Relaxed structures: P-3m1 Sc2C(01-11) on Pnma Ru2Si(001)

2 cells of Sc2C(01-11) on 2 of Ru2Si(001), with [2-1-10] along [1-10]; the film is strained by +1.0% and −1.0% in the plane and +0.0% along its normal. The learned potential PET-MAD placed the film on the substrate, for up to three pairs of terminations. DFT then relaxed up to 6 Å on each side of the interface, with the rest of the substrate held and the rest of the film rigid, and the same atoms of each slab alone.

The interface (10 C, 32 Ru, 20 Sc and 16 Si atoms), relaxed in r2SCAN+rVV10:
78
Lattice="4.0035 5.2604 0 -4.0035 5.2604 0 0 0 38.4" pbc="T T F"
Ru -1.002 4.013 6.577
Ru 3.002 4.013 6.577
Si -1.003 1.542 6.69
Si -1.003 6.802 6.69
Ru -3 5.18 7.354
Ru 1.004 5.18 7.354
Ru 0.998 2.482 7.851
Ru 0.998 7.742 7.851
Si -1.001 3.625 8.856
Si -1.001 8.885 8.856
Ru -1.002 6.134 9.032
Ru 3.002 6.134 9.032
Ru -3.003 4.379 9.913
Ru 1.001 4.379 9.913
Si 1 1.576 10.205
Si 1 6.836 10.205
Ru -1.002 2.708 11.081
Ru -1.002 7.969 11.081
Ru -1.001 5.334 11.608
Ru 3.003 5.334 11.608
Si -3.003 4.206 12.455
Si 1.001 4.206 12.455
Ru 1.001 1.753 12.693
Ru 1.001 7.013 12.693
Ru -1.001 3.508 13.661
Ru -1.001 8.768 13.661
Si -1.001 6.315 13.899
Si 3.003 6.315 13.899
Ru -3.003 5.186 14.746
Ru 1.001 5.186 14.746
Ru 0.99 2.584 15.228
Ru 0.997 7.836 15.314
Si -1.073 3.711 16.167
Si -0.951 8.968 16.173
Ru -0.981 6.115 16.358
Ru 2.987 6.113 16.362
Ru 0.984 4.312 17.302
Si 0.988 1.686 17.409
Ru -3.015 4.54 17.452
Si 1.015 6.732 17.532
Ru -1.014 7.916 18.426
Ru -1.059 2.669 18.46
Ru -0.693 5.219 19.217
Ru 2.754 5.266 19.274
Si 1.082 3.533 19.649
Si -2.774 4.033 19.68
Ru -3.056 6.447 19.78
Ru 0.839 7.023 20.034
Sc -0.927 2.542 21.287
C 3.501 5.526 21.37
C 1.295 2.782 21.507
Sc 1.143 5.215 21.631
Sc -0.503 8.532 21.691
Sc -2.161 5.779 21.959
Sc 1.254 2.95 23.802
Sc 3.337 5.577 23.773
C -0.52 8.61 24.097
C -2.508 5.981 24.169
Sc -2.295 3.717 24.411
Sc -0.271 6.388 24.445
Sc -2.669 6.11 26.391
Sc -0.667 8.74 26.391
C -2.447 3.862 26.678
C -0.445 6.493 26.678
Sc -0.233 4.24 26.97
Sc 1.769 6.87 26.97
Sc -2.592 3.971 28.965
Sc -0.591 6.601 28.965
C -0.365 4.351 29.218
C 1.637 6.981 29.218
Sc -0.128 2.086 29.404
Sc 1.874 4.716 29.404
Sc -0.41 4.382 31.463
Sc 1.592 7.012 31.463
C -0.176 2.12 31.633
C 1.826 4.75 31.633
Sc 1.937 2.582 31.901
Sc 3.939 5.212 31.901

The strained slab of P-3m1 Sc2C(01-11) alone (10 C and 20 Sc atoms), relaxed in r2SCAN+rVV10:
30
Lattice="4.0035 5.2604 0 -4.0035 5.2604 0 0 0 24" pbc="T T F"
Sc -0.842 2.503 6.806
Sc 1.159 5.133 6.808
C 1.287 2.958 7.051
C 3.288 5.589 7.051
Sc -2.467 5.954 7.207
Sc -0.465 8.585 7.207
Sc 1.246 3.001 9.275
Sc 3.248 5.631 9.275
C -2.531 6.013 9.459
C -0.529 8.644 9.459
Sc -2.299 3.761 9.715
Sc -0.297 6.391 9.716
Sc -2.649 6.112 11.718
Sc -0.648 8.742 11.718
C -2.427 3.864 12.005
C -0.426 6.494 12.005
Sc -0.213 4.241 12.296
Sc 1.788 6.871 12.296
Sc -2.573 3.973 14.292
Sc -0.572 6.603 14.292
C -0.346 4.352 14.544
C 1.656 6.982 14.544
Sc -0.109 2.087 14.731
Sc 1.893 4.717 14.731
Sc -0.39 4.383 16.79
Sc 1.611 7.013 16.79
C -0.157 2.121 16.96
C 1.845 4.751 16.96
Sc 1.956 2.583 17.228
Sc 3.958 5.213 17.228
